Relaxed structures: amorphous Al48Si47P5 oxide

A learned potential made each cell by melting and quenching, and DFT then relaxed it at 0 K.

A cell of the glass, with its volume free (Al18O66P2Si17), relaxed in r2SCAN+rVV10:
103
Lattice="11.4366 0 0 0 11.4366 0 0 0 11.4366" pbc="T T T"
O 10.319 5.602 0.259
Al 2.79 9.954 0.333
O 1.089 4.102 0.421
O 6.812 8.783 0.353
Al 2.323 6.738 0.54
Si 9.017 1.184 0.605
P 5.832 9.898 0.721
O 4.409 9.379 0.781
O 1.972 8.461 0.858
Si 0.057 5.047 1.19
O 3.625 5.903 1.245
O 3.026 2.299 1.263
O 2.014 11.123 1.346
Si 5.206 5.612 1.363
O 10.361 1.058 1.461
O 0.922 6.398 1.638
O 7.729 1.396 1.689
O 5.397 3.946 1.734
Si 2.222 1.051 2.082
Al 6.924 3.02 2.121
O 6.171 10.471 2.093
Al 0.921 8.089 2.29
O 8.231 4.004 2.49
O 10.881 4.444 2.53
Al 4.266 2.75 2.557
O 5.846 6.468 2.557
O 10.915 8.93 2.605
Al 6.746 0.459 2.894
O 0.945 1.566 2.909
Si 10.788 1.198 3.015
O 5.799 1.949 3.036
O 3.503 0.848 3.159
Si 9.591 3.927 3.352
O 9.967 2.386 3.745
O 3.317 3.519 3.761
O 1.855 8.123 3.795
O 10.421 11.267 3.761
Si 10.333 9.644 3.933
Al 6.006 7.094 4.137
O 8.776 9.203 4.133
O 7.247 11.334 4.425
O 9.374 4.863 4.633
O 6.141 8.886 4.584
Si 3.332 0.291 4.695
O 1.914 11.048 4.754
Si 7.493 9.817 4.879
O 4.433 7.198 4.978
O 7.217 6.422 5.124
Al 2.686 7.151 5.051
Al 1.462 9.419 5.104
O 11.204 9.27 5.24
Si 3.307 3.287 5.335
O 4.432 10.793 5.485
O 3.753 1.647 5.577
Si 8.125 5.198 5.618
Al 4.571 8.935 5.686
O 7.205 3.879 5.818
O 1.733 5.945 5.751
O 2.787 8.693 6.036
O 1.877 3.367 6.066
O 4.352 4.223 6.065
O 7.687 9.73 6.505
Si 1.268 4.736 6.683
O 11.15 4.483 6.843
Al 5.84 3.917 6.852
Al 4.58 0.717 7.019
O 8.808 5.626 7.037
O 5.479 8.526 7.29
O 5.489 2.29 7.619
Si 6.598 9.759 7.681
Si 9.909 4.739 7.838
O 5.767 11.101 7.76
O 3.155 0.617 7.976
O 5.973 5.223 8.033
Al 5.362 6.889 8.089
O 1.814 4.992 8.229
O 9.263 3.356 8.356
O 3.756 6.463 8.64
O 10.478 5.674 9.059
Si 5.848 2.093 9.224
O 7.374 9.658 9.152
P 2.733 5.551 9.317
O 7.288 1.316 9.35
O 6.474 7.152 9.391
Si 3.101 0.735 9.578
Al 8.315 3.17 9.783
O 6.453 3.477 9.838
Al 6.531 5.327 9.837
O 4.575 1.502 9.976
O 3.288 4.345 10.099
Al 7.414 11.204 10.125
O 2.026 1.782 10.178
O 8.265 5.023 10.163
O 2.987 10.71 10.244
Si 9.563 6.025 10.35
O 1.965 6.444 10.293
Al 7.5 8.201 10.29
O 9.056 7.535 10.431
Al 2.343 3.157 11.15
O 5.971 11.001 11.106
O 8.993 2.547 11.22
O 8.755 11.289 11.184
O 5.908 5.733 11.392

A cell of the glass, with its volume free (Al16O63P2Si17), relaxed in r2SCAN+rVV10:
98
Lattice="11.0569 0 0 0 11.0569 0 0 0 11.0569" pbc="T T T"
Al 9.424 9.275 0.379
Al 1.35 5.019 0.451
O 5.275 4.763 0.572
O 3.886 7.191 0.612
O 7.34 0.312 0.681
Si 10.754 2.54 0.679
O 8.396 5.633 0.698
Si 7.649 7.035 0.762
O 0.969 3.443 0.991
O 2.052 0.735 1.125
O 10.407 10.36 1.228
Si 4.984 6.152 1.332
O 8.506 8.243 1.37
O 2.041 8.887 1.392
O 1.532 6.304 1.633
O 6.313 6.908 1.729
O 10.294 1.745 2.012
Si 2.716 7.3 1.979
Al 7.464 0.788 2.268
Al 2.152 10.612 2.377
Si 10.413 0.21 2.551
O 7.19 2.529 2.612
O 3.903 6.027 2.58
O 3.74 10.702 3.034
O 8.872 0.1 3.271
O 0.693 10.842 3.333
O 4.889 2.078 3.389
O 5.641 4.436 3.43
O 6.379 0.016 3.588
P 6.116 3.005 3.574
O 2.742 8 3.554
Si 4.772 0.479 3.9
Al 4.175 5.168 4.111
Al 7.812 10.645 4.672
O 3.082 4.061 4.757
O 6.637 2.942 5.019
P 3.203 7.81 5.044
O 4.127 6.604 5.136
O 7.993 9.048 5.231
O 4.386 0.563 5.434
O 0.96 2.71 5.496
O 9.27 2.87 5.526
O 3.874 9.029 5.596
O 10.543 0.627 5.805
O 7.709 0.736 5.945
O 9.376 6.732 5.852
O 1.904 7.567 5.874
Si 7.815 2.322 5.984
Si 2.048 3.806 5.959
Si 9.082 8.307 6.119
Si 10.639 2.208 6.165
O 1.094 5.136 6.208
O 10.464 9.137 6.218
Al 3.433 10.575 6.442
O 1.727 10.468 6.564
Si 0.137 10.504 6.739
Si 1.497 6.449 7.015
O 7.404 2.935 7.423
O 2.808 3.513 7.351
Al 9.43 6.335 7.539
O 8.544 7.996 7.736
O 10.604 2.475 7.759
O 0.159 6.864 7.936
O 2.713 6.178 8.03
O 4.17 10.861 8.025
O 10.719 10.805 8.254
Al 3.254 4.408 8.761
O 9.049 5.364 8.836
Al 10.265 1.261 8.943
Si 7.303 2.438 8.937
O 6.396 9.806 8.998
O 4.227 8.337 9.118
Al 7.634 8.556 9.147
O 4.825 5.551 9.19
Si 4.738 9.824 9.203
O 6.153 1.335 9.273
O 8.513 1.379 9.311
Al 4.309 1.277 9.424
O 4.457 3.169 9.534
O 2.582 1.559 9.598
Al 3.492 6.84 9.666
Al 0.276 6.95 9.707
O 6.988 3.769 9.842
Al 7.328 0.042 10.04
O 8.604 9.784 9.99
Si 5.477 4.343 10.073
O 1.882 7.641 10.059
O 1.574 10.248 10.165
O 2.596 5.123 10.272
O 7.154 7.381 10.296
O 4.491 10.827 10.448
O 0.151 1.406 10.508
Al 9.283 4.879 10.49
Si 1.72 0.744 10.634
O 10.975 5.543 10.593
O 10.815 8.357 10.713
Si 1.324 8.901 10.939
O 9.551 3.237 10.968

A cell of the glass, with its volume free (Al18O66P2Si17), relaxed in r2SCAN+rVV10:
103
Lattice="11.1671 0 0 0 11.1671 0 0 0 11.1671" pbc="T T T"
O 0.608 11.141 0.111
Si 5.46 1.545 0.237
Si 1.711 6.019 0.436
O 7.048 1.49 0.548
O 7.497 4.316 0.467
Al 8.388 2.551 0.602
O 2.835 7.128 0.695
O 9.865 1.513 0.836
O 6.723 9.135 0.92
O 2.643 10.01 1.078
P 1.582 11.043 1.369
O 4.599 1.857 1.548
O 9.099 6.282 1.609
O 2.064 1.249 1.734
Al 3.124 8.39 1.829
O 1.221 5.465 1.915
Al 7.959 4.996 2.001
O 8.597 3.386 2.428
O 4.756 8.371 2.425
Si 6.207 8.996 2.447
O 0.643 10.584 2.487
Al 3.34 2.061 2.709
O 10.506 8.38 2.73
Al 9.083 7.498 2.912
O 6.775 5.544 3.092
O 7.547 8.319 3.147
O 1.983 8.373 3.158
O 6.17 10.457 3.178
Si 0.605 9.158 3.317
O 2.205 3.485 3.367
Si 1.298 4.918 3.388
O 7.846 1.264 3.648
O 4.744 3.851 3.655
Si 8.336 2.758 3.932
O 11.032 5.036 4.103
O 3.732 1.214 4.218
Si 6.041 4.637 4.196
Si 7.111 11.162 4.255
O 2.395 5.681 4.468
Al 3.348 4.161 4.629
O 7.165 3.575 4.711
O 8.946 7.006 4.657
O 0.394 9.705 4.825
O 9.602 2.842 4.886
O 8.228 10.188 4.925
Al 7.77 8.365 5.105
O 6.071 8.03 5.196
Al 10.259 6.039 5.312
Si 4.291 0.49 5.506
O 6.061 0.489 5.481
O 5.42 5.463 5.469
O 0.335 7.258 5.548
O 3.714 10.235 5.88
Al 2.1 6.776 5.983
O 3.087 3.336 6.055
Si 5.362 6.954 6.148
O 10.196 0.683 6.239
Si 0.382 8.819 6.173
Si 10.222 2.254 6.27
O 3.788 7.372 6.296
O 0.448 3.08 6.47
Al 9.176 10.402 6.633
O 8.105 8.784 6.835
O 10.167 5.241 6.892
O 1.802 8.492 6.853
O 4.408 1.342 6.978
O 1.709 5.477 7.081
Al 3.425 9.054 7.147
Si 0.46 4.526 7.233
O 10.484 9.367 7.169
Al 6.367 0.648 7.338
Si 3.599 2.774 7.426
O 9.322 2.78 7.608
O 6.005 7.144 7.609
O 8.102 0.234 7.654
O 5.766 10.25 7.79
O 4.818 3.715 7.92
Al 6.733 8.712 7.858
O 6.761 2.014 8.442
O 2.53 2.64 8.596
Al 8.652 1.538 8.766
O 0.185 4.206 8.839
O 3.681 9.222 8.832
Al 9.569 4.105 8.895
Si 5.889 3.289 9.017
O 6.862 4.596 9.079
Al 5.025 10.061 9.458
O 10.032 0.661 9.626
O 6.59 8.978 9.62
Al 1.578 3.479 9.78
O 9.062 5.576 9.929
O 8.837 2.903 10.008
O 5.241 2.873 10.411
Si 7.464 5.331 10.359
O 5.049 0.234 10.522
O 0.575 2.311 10.594
P 10.798 1.162 10.849
O 2.198 4.735 10.753
O 8.92 8.221 10.824
O 6.812 6.701 10.872
Si 7.324 8.278 10.885
O 0.35 6.641 10.973
Al 9.856 6.791 11.13

A cell of the glass, with its volume free (Al17O62PSi17), relaxed in r2SCAN+rVV10:
97
Lattice="10.8541 0 0 0 10.8541 0 0 0 10.8541" pbc="T T T"
Al 1.585 4.828 0.24
O 1.734 6.609 0.165
O 5.521 3.074 0.256
O 8.022 3.834 0.255
O 9.902 10.471 0.413
Si 4.224 3.792 0.866
Si 8.667 6.984 0.942
Si 2.024 8.084 1.036
Al 9.505 3.88 1.106
O 9.746 2.099 1.312
O 9.799 5.82 1.312
O 0.732 8.816 1.559
O 6.188 10.768 1.625
O 3.318 2.655 1.66
O 9.072 8.358 1.705
Si 10.163 9.532 1.665
O 7.331 6.53 1.798
O 1.381 4.49 2.017
O 4.556 4.884 2.028
O 3.04 7.623 2.123
Al 10.444 1.357 2.711
Si 2.153 3.083 2.678
O 4.231 9.767 2.748
Al 10.849 5.472 2.753
O 1.198 1.865 2.924
P 5.704 10.087 2.868
O 9.894 4.016 3.008
O 6.45 8.67 3.041
O 10.18 10.457 3.058
Si 7.174 7.246 3.243
Al 3.979 5.079 3.632
Al 3.424 8.433 3.65
O 0.445 6.766 3.672
O 7.637 3.544 4.014
O 2.754 3.766 4.041
O 8.613 7.163 3.974
O 6.04 0.028 4.114
O 9.66 1.703 4.25
O 3.773 6.665 4.349
O 1.888 8.913 4.281
Si 9.186 3.269 4.352
O 6.316 6.375 4.419
O 4.963 4.154 4.83
Si 0.896 7.801 4.82
O 3.672 1.09 4.872
Al 6.625 4.585 4.894
Al 10.19 10.706 5.037
O 4.543 8.921 5.155
O 10.313 8.651 5.254
Al 5.029 7.294 5.432
Al 3.801 2.946 5.506
Si 8.939 7.705 5.483
O 0.963 0.158 5.591
Al 4.961 10.632 5.576
O 9.709 3.961 5.677
O 7.616 8.579 5.849
Si 2.408 0.705 5.919
O 1.476 6.924 6.003
O 8.888 10.796 6.163
O 2.164 2.3 6.327
O 9.193 6.553 6.519
O 7.137 4.535 6.567
Si 7.699 9.944 6.817
O 6.226 10.593 6.816
O 4.933 2.443 6.927
O 2.985 4.439 6.907
Al 8.898 4.897 6.908
O 3.471 0.028 7.007
Al 2.646 6.168 6.959
O 4.449 6.768 7.02
Si 2.274 3.198 7.733
Al 6.048 3.629 7.687
Al 4.305 1.16 8.23
O 0.873 3.715 8.265
O 8.193 9.335 8.275
O 6.606 7.296 8.444
O 9.294 4.462 8.508
Si 5.236 6.463 8.501
O 2.052 6.673 8.495
O 5.326 4.902 8.601
O 3.032 2.261 8.758
O 6.953 2.788 8.842
Si 10.382 3.499 9.138
O 9.971 1.975 9.388
Si 7.523 8.303 9.355
O 5.089 0.487 9.568
O 4.329 7.061 9.7
Si 2.74 7.29 9.754
O 8.511 7.272 10.218
Si 6.97 2.821 10.428
O 6.753 9.165 10.436
O 2.539 8.743 10.473
O 0.026 4.082 10.649
O 3.172 4.395 10.637
Al 9.303 1.13 10.73
O 7.519 1.244 10.733
Al 6.221 10.787 10.699

A cell of the glass, with its volume free (Al18O66P2Si17), relaxed in r2SCAN+rVV10:
103
Lattice="11.2206 0 0 0 11.2206 0 0 0 11.2206" pbc="T T T"
O 5.887 5.388 0.03
O 3.205 1.156 0.084
Si 4.49 4.643 0.32
O 9.332 8.968 0.252
Si 7.412 4.952 0.447
Si 1.816 7.943 0.379
Si 10.699 9.749 0.432
O 8.287 6.411 0.515
O 10.248 4.664 0.819
O 6.665 8.639 0.833
O 9.333 1.839 0.947
O 1.602 4.196 0.928
O 7.299 11.06 0.972
Al 11.199 3.314 1.305
Al 3.472 9.509 1.412
Al 9.811 6.113 1.488
P 6.526 9.924 1.648
Al 2.478 1.369 1.678
O 5.017 10.173 1.724
O 2.525 8.065 1.804
Al 8.16 1.055 1.945
O 0.755 1.777 1.938
O 4.227 4.473 1.883
O 7.373 4.436 1.971
O 11.056 10.098 1.977
O 10.909 7.366 2.061
O 2.39 10.796 2.066
O 6.918 1.971 2.619
O 3.414 2.222 2.843
Si 1.078 10.317 2.975
O 10.515 3.32 3.094
O 7.076 9.821 3.069
Si 6.963 3.433 3.245
O 9.23 0.509 3.301
Si 4.04 3.625 3.28
O 9.442 6.011 3.373
Al 10.812 1.601 3.468
Si 10.33 7.432 3.571
O 1.506 9.089 3.847
O 5.526 3.693 3.901
O 9.482 8.723 3.886
O 0.633 0.259 4.029
Al 8.56 10.175 3.958
Al 9.562 4.384 4.086
O 8.049 3.697 4.39
O 3.191 4.339 4.483
O 0.006 7.164 4.945
O 10.942 1.998 5.42
Al 1.076 8.618 5.405
O 10.41 4.64 5.68
O 8.218 10.179 5.677
Al 0.543 0.357 5.883
O 11.113 9.82 6.004
Si 3.099 4.161 6.105
O 1.597 3.584 6.339
O 2.341 8.029 6.348
O 2.172 0.428 6.393
Si 0.019 3.324 6.358
Al 10.593 6.301 6.437
O 5.942 1.167 6.465
Al 9.51 9.342 6.648
Al 7.305 0.146 6.746
O 4.164 3.142 6.747
O 3.177 5.57 6.918
O 9.369 7.548 6.861
O 8.753 1.097 7.05
O 6.549 7.732 7.143
Si 2.233 6.812 7.388
Si 5.308 2.23 7.478
O 0.693 6.314 7.5
O 0.104 0.645 7.847
Al 7.955 6.949 7.805
O 10.828 3.293 7.91
O 8.408 5.332 8.038
O 6.78 10.3 8.017
Al 1.937 0.415 8.08
O 6.447 3.18 8.107
Si 9.7 0.463 8.179
O 9.504 10.077 8.225
Si 6.355 8.818 8.327
O 4.593 1.474 8.803
Al 7.758 3.952 8.8
O 2.692 7.484 8.81
O 2.61 10.25 8.846
O 2.165 1.98 9.067
O 4.932 8.822 9.064
Al 0.748 3.09 9.202
O 7.514 7.974 9.342
Si 3.345 8.907 9.252
O 9.207 1.338 9.484
O 1.519 4.593 9.663
Si 3.611 1.98 9.988
O 7.913 3.978 10.508
O 4.225 3.384 10.555
O 11.212 2.553 10.694
Si 10.079 1.39 10.831
O 3.183 8.78 10.919
O 10.768 11.163 10.885
P 1.851 5.168 11.018
O 3.318 5.679 11.034
Al 7.96 8.055 11.048
O 0.706 8.931 11.028
O 1.13 6.522 11.166

A cell of the glass, with its volume free (Al18O66P2Si17), relaxed in r2SCAN+rVV10:
103
Lattice="11.2937 0 0 0 11.2937 0 0 0 11.2937" pbc="T T T"
O 1.226 4.551 0.07
O 4.556 0.301 0.331
O 0.617 10.344 0.469
O 3.316 2.9 0.575
Si 4.464 9.944 0.557
Al 10.228 10.057 0.572
O 7.651 7.124 0.887
Si 9.295 7.207 1.126
O 5.79 9.261 1.124
Si 3.827 1.49 1.235
Si 2.31 4.087 1.172
O 3.038 9.624 1.263
Si 1.77 10.61 1.53
O 2.389 0.821 1.631
O 9.608 8.761 1.576
O 9.323 11.166 1.572
O 3.225 5.272 1.679
Al 4.919 5.637 1.777
O 7.563 2.344 1.857
O 9.833 6.268 2.283
Al 8.876 1.365 2.369
O 4.947 1.81 2.371
O 1.333 3.46 2.35
O 5.78 4.288 2.394
O 10.364 2.312 2.564
Si 6.234 2.8 2.621
O 5.326 7.107 2.556
Si 5.883 8.597 2.64
Al 8.662 9.962 2.874
O 1.047 10.509 3.025
O 7.37 8.842 3.185
P 0.192 3.046 3.305
O 4.846 9.602 3.359
O 8.136 0.311 3.627
Al 9.689 5.564 3.837
O 10.931 4.279 4
O 8.057 5.014 3.961
O 3.263 0.296 4.144
O 9.755 9.429 4.184
Al 0.222 9.514 4.241
Al 1.59 0.49 4.34
O 0.843 2.071 4.289
O 6.701 2.664 4.299
O 0.936 7.978 4.587
Si 4.393 10.528 4.58
Al 7.101 0.847 4.939
Si 7.3 4.129 5.034
O 9.975 6.773 5.186
O 5.658 11.291 5.199
O 0.567 10.816 5.433
O 3.648 9.394 5.537
Al 9.131 8.45 5.556
Si 0.137 7.361 5.841
O 6.123 4.801 5.862
O 8.488 3.663 6.047
O 8.126 1.087 6.302
O 7.728 8.691 6.451
O 10.668 8.7 6.519
O 3.069 0.228 6.809
O 0.911 6.505 6.905
Si 8.562 2.418 7.049
O 3.508 5.353 6.951
Si 3.151 9.887 6.972
Al 5.244 5.556 7.106
Al 0.193 10.257 7.103
O 1.71 9.436 7.523
O 5.7 7.157 7.567
O 10.056 2.398 7.684
O 2.881 2.589 7.745
Al 7.377 7.674 7.785
O 0.808 0.794 7.871
Al 2.332 6.387 7.857
Si 2.467 1.097 8.022
O 4.432 9.684 7.98
O 9.898 10.694 7.972
Al 3.439 4.092 8.209
O 8.79 6.837 8.187
O 7.52 2.693 8.272
Si 11.101 1.794 8.716
O 5.132 4.476 8.683
O 5.593 0.802 8.828
O 2.035 4.929 8.946
O 3.277 7.342 8.88
Al 4.771 8.149 8.945
Si 6.834 1.643 9.309
Al 4.423 10.954 9.308
P 9.381 11.07 9.346
O 7.981 0.395 9.435
O 2.894 0.458 9.417
O 10.664 4.912 9.382
O 0.755 2.759 9.54
Al 9.382 6.036 9.565
Si 0.776 4.363 9.836
O 6.467 7.803 9.753
O 10.329 0.911 9.875
Al 6.201 4.316 10.105
O 7.666 5.411 10.108
O 4.48 9.479 10.303
O 9.457 9.907 10.296
O 6.459 2.652 10.522
Si 6.848 6.681 10.874
O 9.88 6.962 10.952
O 5.574 5.675 11.291
